Computed properties of KFeO6Cl (P312)

This crystal was built from NaFeO6I (P312; itself a constructed crystal) by replacing I by Cl, then replacing Na by K.

How was it computed?
HSE06: hybrid DFT (our DFT code), gave the structure
r2SCAN: meta-GGA DFT (our DFT code), relaxed for itself
PBEsol+U+SOC: plane-wave DFT (VASP; U = 5.3 eV on Fe d), at the HSE06 geometry

Computing times, on virtual CPUs of a shared AMD EPYC server
Method | k-points | One run
HSE06 (our DFT code) | 7×7×5 | 79 s on 6 CPUs
r2SCAN (our DFT code) | 7×7×5 | 97 s on 1 CPU
PBEsol+U+SOC (VASP) | 7×7×5 | not given
r2SCAN+rVV10 (our DFT code) | 7×7×5 | 59 s on 1 CPU
TM (VASP) | 7×7×5 | not given
PBE0 (our DFT code) | 5×5×4 | 2.2 min on 2 CPUs
One run is the wall time to compute the 9-atom cell from scratch, at fixed geometry with those k-points, plus any analysis of its bands, orbitals and charges, which differs between methods. Semilocal runs correct the energies, forces and stresses of PBE0 (our DFT code) for a coarse k-mesh, and a single run's time leaves them out.

Bulk KFeO6Cl was computed with parallel spins. At its relaxed geometry under PBEsol, the lower of two antiparallel starts ends within 15 meV per magnetic atom, so the true order is left open. A review of the runs doubts the band gap from PBEsol+U+SOC (VASP), as the run may have ended in a false, metastable or unconverged electronic or spin state.

Where are the atoms?
The crystal is trigonal, P312 (No. 149), with a = 4.676 Å, c = 6.015 Å. Its sites are O 6l (0.6337, 0.0315, 0.340); K 1a (0, 0, 0); Fe 1d (1/3, 2/3, 1/2); Cl 1f (2/3, 1/3, 1/2).

What does the calculation predict?
Property | Method and value
Band gap (eV) | HSE06 gives 3.10, r2SCAN gives 0.80, PBEsol+U+SOC gives 0.68
Formation energy (eV/atom) | HSE06 gives −0.331, r2SCAN gives −0.511
Spin moment per atom (μB) | HSE06 gives 0.22, r2SCAN gives 0.22, PBEsol+U+SOC gives 0.22
Volume per atom (Å³) | HSE06 gives 12.65, r2SCAN gives 12.73
Highest TO phonon at Γ (cm⁻¹) | HSE06 gives 851, r2SCAN gives 816

The machine-learned potential MACE-MPA-0 disagrees on the volume per atom, giving 15.14 Å³. PBE0 typically makes a semiconductor's gap 0.5 eV too wide. The hybrid PBE0 in our DFT code disagrees on the band gap, giving 3.89 eV. PBEsol+DMFT in the program w2dynamics has no result, as its Monte Carlo chains stayed in different states.

What is known of its stability?
At 0 K, HSE06 finds no imaginary vibration at the zone centre.